Relaxed structures from a DFT study of these cases:
- the reaction Ti* + 4 Hacac(g) → Ti vacancy holding 4 H + Ti(acac)4(g) at a top Ti atom (originally bonded to 5 O) on bare anatase TiO2(101)
- the etch reaction TiO2(s) + 4 Hacac(g) → Ti(acac)4(g) + 2 H2O(g) of bulk TiO2 (I41/amd)
- a top Ti atom (originally bonded to 5 O) carrying 3 acac (the surface has 3 H on its O atoms) on bare anatase TiO2(101)
- a top Ti atom (originally bonded to 5 O) carrying 4 acac (the surface has 4 H on its O atoms) on bare anatase TiO2(101)
- the reaction Ti(acac)3* + Hacac(g) → Ti(acac)4* + H* (on O) at a top Ti atom (originally bonded to 5 O) on bare anatase TiO2(101)
- the reaction Ti(acac)4* + 4 H* (on O) → Ti vacancy holding 4 H + Ti(acac)4(g) at a top Ti atom (originally bonded to 5 O) on bare anatase TiO2(101)

They can include metastable forms and reference structures, such as a clean host or a free molecule. Learned potentials proposed many of the starting structures, and made any amorphous part.

A slab (C20H32O136Ti64), relaxed in r2SCAN+rVV10 with the first 48 atoms held:
252
Lattice="12.7285 0 0 -3.7716 12.1569 0 0 0 32.5" pbc="T T F"
O 11.499 0.903 6
O 6.255 2.423 6
O 1.01 3.942 6
O 8.494 5.462 6
O 3.249 6.982 6
O -1.995 8.501 6
O 5.488 10.021 6
O 0.244 11.54 6
O 8.688 0.63 6.66
O 3.443 2.15 6.66
O 10.927 3.67 6.66
O 5.682 5.189 6.66
O 0.438 6.709 6.66
O 7.922 8.229 6.66
O 2.677 9.748 6.66
O -2.568 11.268 6.66
Ti 2.732 0.33 6.878
Ti 10.216 1.849 6.878
Ti 4.971 3.369 6.878
Ti -0.273 4.889 6.878
Ti 7.211 6.408 6.878
Ti 1.966 7.928 6.878
Ti 9.45 9.448 6.878
Ti 4.205 10.967 6.878
Ti 12.449 0.203 7.408
O 1.151 1.494 7.402
Ti 7.205 1.722 7.408
O 8.635 3.014 7.402
Ti 1.96 3.242 7.408
O 3.39 4.533 7.402
Ti 9.444 4.762 7.408
O -1.854 6.053 7.402
Ti 4.199 6.281 7.408
O 5.63 7.573 7.402
Ti -1.045 7.801 7.408
O 0.385 9.092 7.402
Ti 6.439 9.32 7.408
O 7.869 10.612 7.402
Ti 1.194 10.84 7.408
O 2.624 12.132 7.402
O 10.98 1.286 8.378
O 5.735 2.806 8.378
O 0.491 4.326 8.378
O 7.974 5.845 8.378
O 2.73 7.365 8.378
O -2.515 8.884 8.378
O 4.969 10.404 8.378
O -0.276 11.924 8.378
O 2.301 2.991 9.446
O 9.787 4.507 9.448
O 4.542 6.032 9.447
O -3.71 12.11 9.449
O 7.553 1.464 9.461
O -0.699 7.547 9.456
O 6.779 9.071 9.452
O 1.541 10.587 9.455
Ti 11.381 0.989 10.322
Ti 6.152 2.497 10.32
Ti 0.893 4.029 10.32
Ti 8.376 5.548 10.321
Ti 3.132 7.069 10.316
Ti -2.094 8.582 10.316
Ti 5.365 10.111 10.314
Ti 0.137 11.622 10.323
O 4.703 1.225 10.381
O -0.55 2.746 10.378
O 6.94 4.262 10.38
O 1.692 5.785 10.38
O 9.179 7.307 10.381
O 3.932 8.826 10.382
O -1.31 10.343 10.381
O 6.169 11.863 10.383
O 2.374 0.595 10.92
O 9.857 2.112 10.943
O 4.613 3.632 10.921
O -0.633 5.152 10.935
O 6.853 6.673 10.925
O 1.608 8.192 10.936
O 9.092 9.714 10.925
Ti 8.435 0.819 11.024
Ti 3.188 2.341 10.98
Ti 10.667 3.863 10.985
Ti 5.425 5.373 10.983
Ti 0.187 6.894 11.018
Ti 7.675 8.42 10.981
Ti 2.415 9.938 11.007
O 3.849 11.229 10.95
Ti -2.824 11.459 10.982
O 12.234 0.358 11.846
O 1.75 3.401 11.842
O 9.234 4.921 11.841
O 3.982 6.436 11.841
O -1.249 7.962 11.848
O 6.226 9.487 11.847
O 0.985 10.999 11.848
O 7.002 1.875 11.853
O 3.515 2.091 12.943
O 5.754 5.134 12.942
O -2.489 11.219 12.947
O 8.78 0.566 13.003
O 11.003 3.615 12.954
O 0.525 6.643 12.976
O 7.995 8.181 12.95
O 2.747 9.677 12.972
Ti 12.568 0.115 13.804
Ti 7.352 1.612 13.815
Ti 2.085 3.149 13.798
Ti 9.564 4.668 13.809
Ti 4.312 6.182 13.786
Ti -0.881 7.703 13.801
Ti 6.54 9.257 13.769
Ti 1.346 10.742 13.826
O 5.912 0.34 13.858
O 0.65 1.86 13.869
O 8.146 3.372 13.861
O 2.904 4.886 13.891
O 10.385 6.423 13.866
O 5.128 7.947 13.863
O -0.09 9.454 13.884
O 7.366 10.985 13.885
O 5.814 2.748 14.39
O 0.574 4.264 14.411
O 8.06 5.79 14.402
O 2.809 7.287 14.424
Ti 8.888 7.542 14.444
O -2.427 8.832 14.396
O -0.188 11.863 14.406
O 11.066 1.228 14.451
Ti 4.387 1.463 14.457
Ti -0.873 2.988 14.473
Ti 6.621 4.493 14.465
Ti 3.621 9.036 14.512
O 5.061 10.342 14.481
Ti -1.623 10.584 14.458
Ti 1.381 6 14.573
Ti 5.863 12.097 14.593
O 2.968 2.493 15.339
O 10.432 4.026 15.348
O 5.213 5.563 15.333
O 7.44 8.608 15.336
O -3.047 11.614 15.339
O 8.19 0.979 15.39
O -0.045 7.07 15.354
O 2.231 10.152 15.37
O 4.787 1.162 16.396
O -0.471 2.753 16.414
O 7.01 4.183 16.37
O 9.255 7.279 16.409
O 3.904 8.699 16.429
O -1.249 10.295 16.411
O 1.729 5.703 16.496
O 6.277 11.872 16.534
H 4.073 7.82 16.838
Ti 7.614 8.334 17.226
Ti 3.302 2.273 17.349
Ti 5.474 5.377 17.332
Ti -2.738 11.361 17.349
Ti 8.573 0.744 17.405
O 1.869 0.97 17.374
O 9.358 2.513 17.422
Ti 10.771 3.765 17.396
O 4.103 3.981 17.4
O -1.165 5.559 17.36
Ti 0.343 6.83 17.378
O 6.596 6.929 17.366
O 1.086 8.583 17.363
Ti 2.579 9.834 17.392
O 8.563 10.144 17.451
O 3.384 11.562 17.497
Ti 10.076 6.66 17.835
Ti 5.538 0.601 17.894
Ti 0.339 2.178 17.885
Ti 7.722 3.673 17.888
O 4.023 6.41 17.897
Ti -0.471 9.741 17.902
O 12.335 0.381 18.131
O 7.052 1.838 18.118
Ti 2.599 5.21 18.117
O 6.298 9.499 18.107
O 1.05 10.945 18.144
O 1.83 3.327 18.151
O 9.285 4.924 18.154
O -1.197 7.919 18.172
Ti 7.077 11.344 18.155
H 5.378 9.284 18.342
O 4.26 1.532 18.789
O 11.745 3.097 18.798
O 6.455 4.602 18.76
O 1.207 6.222 18.84
O -1.777 10.657 18.805
O 9.458 0.133 18.893
O 8.813 7.792 18.882
H 3.496 8.096 18.851
O 3.367 9.063 18.869
H 9.193 8.616 19.221
O 3.152 4.968 20.095
H 7.527 0.236 20.154
O 7.573 10.802 20.203
H 0.853 0.186 20.419
H 7.59 6.697 20.514
H 12.127 1.177 20.596
H 5.808 0.496 20.671
H 3.499 2.275 20.656
H 0.423 7.317 20.659
C 6.777 0.067 20.929
C 3.843 4.34 20.927
O 5.054 7.092 20.938
C -0.001 0.397 21.07
C 5.723 5.992 21.192
H 0.794 10.685 21.194
C 2.924 10.769 21.228
C 8.127 11.304 21.202
H -0.517 8.688 21.321
O 4.05 10.164 21.308
C 3.312 3.029 21.43
C 5.129 4.763 21.353
C 7.189 6.164 21.381
C 1.699 10.127 21.392
H 7.695 5.206 21.48
C 0.324 8.019 21.497
H 2.232 3.109 21.559
C 1.614 8.753 21.619
H 7.151 0.58 21.822
H 5.764 3.982 21.755
O 2.638 8.039 21.902
H 0.359 0.749 22.035
Ti 4.547 8.481 22.108
H 7.383 6.786 22.259
O 6.325 9.13 22.299
H 3.792 2.713 22.357
H 0.15 7.42 22.393
C 8.038 10.748 22.522
C 7.204 9.765 23.001
H 8.682 11.205 23.261
O 4.623 7.036 23.494
O 3.982 9.546 23.787
H 3.503 4.78 24.302
C 7.264 9.36 24.446
H 7.412 8.28 24.509
C 3.946 6.828 24.553
C 3.358 9.169 24.825
H 6.303 9.577 24.918
H 8.06 9.87 24.985
C 3.963 5.42 25.059
H 1.99 10.767 25.052
H 4.997 5.086 25.163
C 3.244 7.83 25.218
C 2.751 10.262 25.652
H 3.515 11.005 25.885
H 3.437 5.31 26.005
H 2.695 7.586 26.116
H 2.302 9.891 26.571

A slab (C20H32O136Ti64), relaxed in r2SCAN+rVV10 with the first 48 atoms held:
252
Lattice="12.7285 0 0 -3.7716 12.1569 0 0 0 32.5" pbc="T T F"
O 11.499 0.903 6
O 6.255 2.423 6
O 1.01 3.942 6
O 8.494 5.462 6
O 3.249 6.982 6
O -1.995 8.501 6
O 5.488 10.021 6
O 0.244 11.54 6
O 8.688 0.63 6.66
O 3.443 2.15 6.66
O 10.927 3.67 6.66
O 5.682 5.189 6.66
O 0.438 6.709 6.66
O 7.922 8.229 6.66
O 2.677 9.748 6.66
O -2.568 11.268 6.66
Ti 2.732 0.33 6.878
Ti 10.216 1.849 6.878
Ti 4.971 3.369 6.878
Ti -0.273 4.889 6.878
Ti 7.211 6.408 6.878
Ti 1.966 7.928 6.878
Ti 9.45 9.448 6.878
Ti 4.205 10.967 6.878
Ti 12.449 0.203 7.408
O 1.151 1.494 7.402
Ti 7.205 1.722 7.408
O 8.635 3.014 7.402
Ti 1.96 3.242 7.408
O 3.39 4.533 7.402
Ti 9.444 4.762 7.408
O -1.854 6.053 7.402
Ti 4.199 6.281 7.408
O 5.63 7.573 7.402
Ti -1.045 7.801 7.408
O 0.385 9.092 7.402
Ti 6.439 9.32 7.408
O 7.869 10.612 7.402
Ti 1.194 10.84 7.408
O 2.624 12.132 7.402
O 10.98 1.286 8.378
O 5.735 2.806 8.378
O 0.491 4.326 8.378
O 7.974 5.845 8.378
O 2.73 7.365 8.378
O -2.515 8.884 8.378
O 4.969 10.404 8.378
O -0.276 11.924 8.378
O 2.309 2.994 9.447
O 9.785 4.512 9.449
O -3.709 12.11 9.443
O 7.55 1.47 9.457
O 4.546 6.028 9.473
O -0.701 7.549 9.452
O 6.776 9.065 9.456
O 1.539 10.583 9.464
Ti 11.38 0.992 10.315
Ti 6.15 2.51 10.302
Ti 0.899 4.027 10.303
Ti 8.368 5.546 10.321
Ti 3.157 7.056 10.325
Ti -2.117 8.592 10.31
Ti 5.358 10.101 10.313
Ti 0.156 11.607 10.311
O 4.706 1.226 10.374
O -0.544 2.747 10.379
O 6.938 4.264 10.393
O 1.694 5.785 10.382
O 9.169 7.309 10.379
O 3.93 8.82 10.393
O -1.314 10.342 10.375
O 6.167 11.861 10.378
O 2.372 0.599 10.92
O 9.858 2.114 10.925
O 4.618 3.634 10.936
O -0.63 5.153 10.928
O 6.85 6.668 10.948
O 1.606 8.19 10.949
O 9.09 9.712 10.93
O 3.845 11.228 10.939
Ti 8.447 0.804 11.015
Ti 3.204 2.323 10.99
Ti 10.67 3.866 10.985
Ti 0.19 6.899 10.988
Ti 7.666 8.417 10.995
Ti -2.814 11.466 10.977
Ti 5.423 5.371 11.055
Ti 2.42 9.924 11.064
O 12.227 0.356 11.836
O 6.991 1.882 11.847
O 1.754 3.4 11.833
O 9.227 4.923 11.842
O -1.262 7.957 11.841
O 3.984 6.44 11.868
O 6.211 9.481 11.851
O 0.972 11.008 11.85
O 10.984 3.614 12.947
O -2.496 11.227 12.936
O 8.771 0.575 12.969
O 3.538 2.102 12.955
O 5.748 5.133 13.019
O 0.5 6.654 12.971
O 7.975 8.177 12.962
O 2.743 9.71 12.999
Ti 7.318 1.656 13.746
Ti 2.068 3.149 13.74
Ti 12.556 0.124 13.783
O 0.641 1.867 13.844
Ti 9.538 4.677 13.8
Ti 4.356 6.182 13.839
Ti -0.939 7.734 13.763
Ti 6.509 9.241 13.776
O -0.124 9.463 13.843
Ti 1.351 10.724 13.815
O 5.893 0.35 13.877
O 8.129 3.382 13.897
O 2.891 4.899 13.892
O 10.37 6.43 13.861
O 5.124 7.942 13.912
O 7.356 10.983 13.87
O 11.059 1.237 14.417
O 0.562 4.272 14.388
O 8.045 5.79 14.429
O 2.797 7.303 14.442
O -2.448 8.834 14.382
O -0.21 11.874 14.421
Ti 4.395 1.435 14.509
O 5.814 2.75 14.462
Ti -0.878 3.004 14.465
Ti 1.398 6.015 14.479
Ti 8.859 7.541 14.47
O 5.047 10.347 14.477
Ti -1.628 10.598 14.45
Ti 5.878 12.083 14.546
Ti 6.616 4.49 14.647
Ti 3.614 9.031 14.682
O 8.177 0.981 15.316
O 2.897 2.477 15.307
O 10.442 4.063 15.334
O 7.425 8.607 15.349
O -3.074 11.61 15.323
O 5.179 5.57 15.419
O -0.041 7.126 15.374
O 2.107 10.124 15.395
O -0.503 2.746 16.41
O 1.703 5.719 16.44
O 9.27 7.251 16.397
O -1.278 10.271 16.39
O 4.702 1.196 16.486
O 7.031 4.243 16.508
O 3.874 8.809 16.494
O 6.245 11.925 16.499
Ti 8.454 0.844 17.191
Ti 3.218 2.238 17.186
O 1.785 1 17.272
O 9.328 2.529 17.33
O 4.056 3.908 17.286
Ti 0.264 6.889 17.253
Ti 7.519 8.418 17.265
Ti -2.761 11.401 17.313
O 3.274 11.636 17.338
Ti 10.727 3.778 17.361
O -1.147 5.569 17.385
O 6.574 6.895 17.437
Ti 2.638 9.782 17.354
Ti 5.518 5.427 17.469
O 1.146 8.529 17.521
O 8.592 10.143 17.454
O 6.946 1.885 17.838
Ti 10.039 6.67 17.837
Ti 0.247 2.152 17.905
Ti 2.612 5.053 17.859
Ti -0.477 9.78 17.89
Ti 5.588 0.52 18.016
O 6.291 9.535 17.957
O 0.975 10.961 18.045
O 12.321 0.372 18.112
Ti 7.727 3.651 18.104
O -1.196 7.927 18.122
Ti 7.015 11.214 18.078
O 1.784 3.324 18.198
O 9.292 4.92 18.176
O 4.002 6.134 18.299
O 9.287 0.119 18.795
O 3.896 1.393 18.843
O 11.667 3.101 18.79
O -1.731 10.759 18.785
O 6.404 4.574 18.907
O 1.266 6.163 18.894
O 8.77 7.765 18.873
O 3.353 9.621 19.117
H 3.306 0.69 19.151
H 1.737 6.872 19.365
H 9.112 8.526 19.358
H 5.034 12.089 19.635
O 8.252 2.544 19.936
O 5.981 0.442 19.978
O 7.368 11.042 20.087
H 5.57 2.956 20.24
H 6.374 6.474 20.432
H 10.58 3.932 20.737
H -2.716 11.239 20.717
H 3.613 5.111 20.775
O 5.529 8.994 20.767
Ti 3.707 9.634 20.812
C 5.528 0.952 21.04
C 8.967 2.584 20.962
H 9.017 4.719 20.956
H 1.879 5.292 21.028
O 3.058 7.68 20.956
C 8.057 10.454 20.966
O 4.456 11.584 21.114
C 5.411 2.439 21.18
C 6.602 8.437 21.172
C 9.64 3.892 21.298
O 1.898 10.227 21.254
C 6.565 6.961 21.394
C 7.778 9.153 21.42
C 2.853 5.396 21.511
C 9.249 11.192 21.501
H 4.433 2.698 21.589
H -0.011 0.06 21.724
H 7.508 6.589 21.789
C 9.225 1.502 21.862
H 6.168 2.778 21.896
C 3.102 6.823 21.897
C 8.906 0.141 21.954
H 8.553 8.643 21.979
C 5.084 0.163 22.125
H 5.746 6.697 22.065
C 1.306 10.933 22.138
H 9.861 3.993 22.36
H 2.911 4.729 22.368
H -3.062 10.721 22.39
H 9.844 1.819 22.691
H -0.261 9.621 22.676
O 3.802 9.409 22.908
H 6.073 10.631 22.913
H 4.619 0.681 22.953
C 3.39 7.121 23.234
C 0.535 10.178 23.179
C 5.652 11.599 23.183
H 10.17 0.041 23.7
C 3.705 8.409 23.675
H 1.184 9.439 23.652
H 0.095 10.831 23.929
H 4.819 11.399 23.86
H 3.368 6.315 23.954
C 3.958 8.666 25.135
H 4.981 9.031 25.26
H 3.294 9.461 25.481
H 3.815 7.779 25.747

A slab (C20H32O136Ti64), relaxed in r2SCAN+rVV10 with the first 48 atoms held:
252
Lattice="12.7285 0 0 -3.7716 12.1569 0 0 0 32.5" pbc="T T F"
O 11.499 0.903 6
O 6.255 2.423 6
O 1.01 3.942 6
O 8.494 5.462 6
O 3.249 6.982 6
O -1.995 8.501 6
O 5.488 10.021 6
O 0.244 11.54 6
O 8.688 0.63 6.66
O 3.443 2.15 6.66
O 10.927 3.67 6.66
O 5.682 5.189 6.66
O 0.438 6.709 6.66
O 7.922 8.229 6.66
O 2.677 9.748 6.66
O -2.568 11.268 6.66
Ti 2.732 0.33 6.878
Ti 10.216 1.849 6.878
Ti 4.971 3.369 6.878
Ti -0.273 4.889 6.878
Ti 7.211 6.408 6.878
Ti 1.966 7.928 6.878
Ti 9.45 9.448 6.878
Ti 4.205 10.967 6.878
Ti 12.449 0.203 7.408
O 1.151 1.494 7.402
Ti 7.205 1.722 7.408
O 8.635 3.014 7.402
Ti 1.96 3.242 7.408
O 3.39 4.533 7.402
Ti 9.444 4.762 7.408
O -1.854 6.053 7.402
Ti 4.199 6.281 7.408
O 5.63 7.573 7.402
Ti -1.045 7.801 7.408
O 0.385 9.092 7.402
Ti 6.439 9.32 7.408
O 7.869 10.612 7.402
Ti 1.194 10.84 7.408
O 2.624 12.132 7.402
O 10.98 1.286 8.378
O 5.735 2.806 8.378
O 0.491 4.326 8.378
O 7.974 5.845 8.378
O 2.73 7.365 8.378
O -2.515 8.884 8.378
O 4.969 10.404 8.378
O -0.276 11.924 8.378
O 2.31 2.995 9.446
O -3.71 12.11 9.443
O 7.55 1.469 9.46
O 9.784 4.511 9.452
O 4.546 6.028 9.472
O -0.7 7.548 9.45
O 6.777 9.066 9.455
O 1.539 10.583 9.464
Ti 11.379 0.992 10.315
Ti 6.153 2.509 10.303
Ti 0.898 4.026 10.302
Ti 8.369 5.545 10.322
Ti 3.157 7.055 10.325
Ti -2.115 8.593 10.31
Ti 5.356 10.103 10.311
Ti 0.158 11.608 10.31
O 4.708 1.227 10.375
O -0.547 2.748 10.379
O 6.939 4.263 10.394
O 1.694 5.783 10.381
O 9.17 7.309 10.378
O 3.93 8.82 10.392
O -1.313 10.342 10.376
O 6.166 11.861 10.379
O 2.373 0.6 10.914
O 9.858 2.114 10.93
O 4.619 3.635 10.937
O -0.631 5.152 10.929
O 6.85 6.669 10.943
O 1.606 8.189 10.948
O 9.091 9.712 10.931
O 3.845 11.227 10.94
Ti 8.446 0.804 11.022
Ti 3.205 2.324 10.989
Ti 10.669 3.865 10.991
Ti 0.191 6.897 10.986
Ti 7.668 8.417 10.992
Ti -2.813 11.468 10.976
Ti 5.424 5.372 11.054
Ti 2.421 9.923 11.066
O 12.225 0.355 11.834
O 1.75 3.396 11.832
O 9.226 4.927 11.847
O -1.259 7.955 11.839
O 6.21 9.479 11.849
O 6.993 1.884 11.851
O 3.984 6.439 11.867
O 0.973 11.011 11.85
O -2.491 11.239 12.933
O 8.769 0.574 12.976
O 3.535 2.099 12.952
O 10.983 3.615 12.953
O 5.756 5.141 13.02
O 0.501 6.65 12.97
O 7.971 8.171 12.958
O 2.742 9.708 12.998
Ti 2.063 3.148 13.737
Ti 12.552 0.121 13.782
Ti 7.323 1.656 13.751
O 0.637 1.865 13.848
Ti 9.539 4.679 13.807
Ti 4.352 6.18 13.839
Ti -0.937 7.737 13.76
Ti 6.502 9.241 13.768
O -0.12 9.464 13.845
Ti 1.351 10.728 13.812
O 5.895 0.354 13.878
O 8.128 3.386 13.901
O 2.885 4.9 13.881
O 10.372 6.431 13.868
O 5.121 7.94 13.912
O 7.351 10.982 13.866
O -2.449 8.841 14.347
O 11.057 1.234 14.42
O 0.56 4.269 14.398
O 2.795 7.301 14.445
Ti -1.629 10.6 14.447
O -0.209 11.875 14.427
Ti 4.397 1.44 14.506
O 5.814 2.754 14.457
Ti -0.88 3 14.473
O 8.052 5.794 14.458
Ti 1.395 6.013 14.478
Ti 8.861 7.548 14.465
O 5.045 10.345 14.482
Ti 6.612 4.493 14.646
Ti 5.878 12.079 14.56
Ti 3.613 9.028 14.686
O 8.182 0.983 15.327
O 2.9 2.485 15.3
O 10.44 4.062 15.34
O 7.421 8.606 15.34
O -3.088 11.594 15.319
O 5.163 5.556 15.417
O -0.04 7.124 15.372
O 2.111 10.132 15.392
O -0.517 2.734 16.416
O 1.707 5.72 16.448
O 9.306 7.341 16.404
O -1.298 10.249 16.383
O 4.704 1.212 16.481
O 7.017 4.239 16.514
O 3.866 8.807 16.496
O 6.248 11.919 16.513
Ti 8.465 0.839 17.203
O 1.752 1.007 17.221
Ti 3.199 2.228 17.18
Ti 0.276 6.885 17.25
Ti 7.514 8.408 17.247
O 9.328 2.529 17.344
O 4.048 3.898 17.298
Ti 2.628 9.792 17.347
Ti -2.772 11.398 17.314
Ti 10.723 3.79 17.367
O -1.148 5.575 17.377
O 6.518 6.909 17.398
O 3.283 11.641 17.356
Ti 5.506 5.416 17.475
O 1.135 8.53 17.51
O 8.595 10.122 17.471
O 6.947 1.89 17.834
Ti 10.063 6.708 17.833
Ti 0.232 2.142 17.913
Ti 2.604 5.04 17.875
O 6.277 9.523 17.935
Ti -0.475 9.789 17.879
Ti 5.587 0.537 18.011
O 0.977 10.967 18.001
O 12.319 0.357 18.148
Ti 7.736 3.657 18.1
O -1.202 7.936 18.136
Ti 7.014 11.184 18.099
O 1.773 3.313 18.205
O 9.297 4.926 18.166
O 3.996 6.106 18.344
O 9.305 0.116 18.818
O 3.846 1.34 18.819
O 11.665 3.112 18.796
O -1.691 10.824 18.766
O 6.44 4.62 18.917
O 1.258 6.162 18.896
O 8.658 7.607 18.881
H 3.268 0.607 19.085
O 3.281 9.619 19.124
H 1.723 6.866 19.382
H 8.062 7.012 19.353
H 5.023 12.072 19.635
O 8.233 2.548 19.948
O 5.944 0.501 19.97
O 7.337 10.891 20.105
H 5.474 3.006 20.205
H 5.785 6.402 20.634
H -2.7 10.745 20.611
H 10.549 3.921 20.695
O 5.346 8.992 20.837
Ti 3.559 9.673 20.832
H 3.306 5.138 20.941
C 8.003 10.219 20.938
C 5.43 1.007 21.008
C 8.951 2.566 20.973
H 9.004 4.698 21.039
O 2.87 7.723 21.005
H 1.578 5.381 21.135
O 4.36 11.593 21.112
C 5.353 2.495 21.155
C 6.375 8.348 21.235
O 1.728 10.284 21.175
C 9.647 3.861 21.313
C 7.614 8.946 21.412
C 9.292 10.806 21.421
C 6.186 6.891 21.528
H 4.412 2.783 21.627
C 2.538 5.476 21.645
H -3.591 11.866 21.629
H 6.168 2.814 21.813
H 7.119 6.408 21.814
C 8.849 0.119 21.945
C 9.196 1.473 21.862
H 8.376 8.363 21.912
C 4.897 0.215 22.046
C 2.818 6.91 21.984
C 1.092 10.984 22.033
H 5.451 6.759 22.326
H -3.056 10.297 22.306
H 9.932 3.929 22.362
H -0.519 9.681 22.442
H 2.551 4.84 22.528
H 9.837 1.768 22.682
H 4.388 0.727 22.851
O 3.558 9.514 22.935
H 5.98 10.563 22.855
C 0.244 10.224 23.007
C 5.61 11.545 23.149
C 3.027 7.259 23.324
H 0.852 9.473 23.514
H 6.401 12.107 23.64
C 3.37 8.551 23.733
H -0.243 10.872 23.733
H 4.796 11.376 23.855
H 2.926 6.487 24.073
C 3.547 8.856 25.194
H 4.58 9.165 25.37
H 2.913 9.703 25.464
H 3.313 8.006 25.831
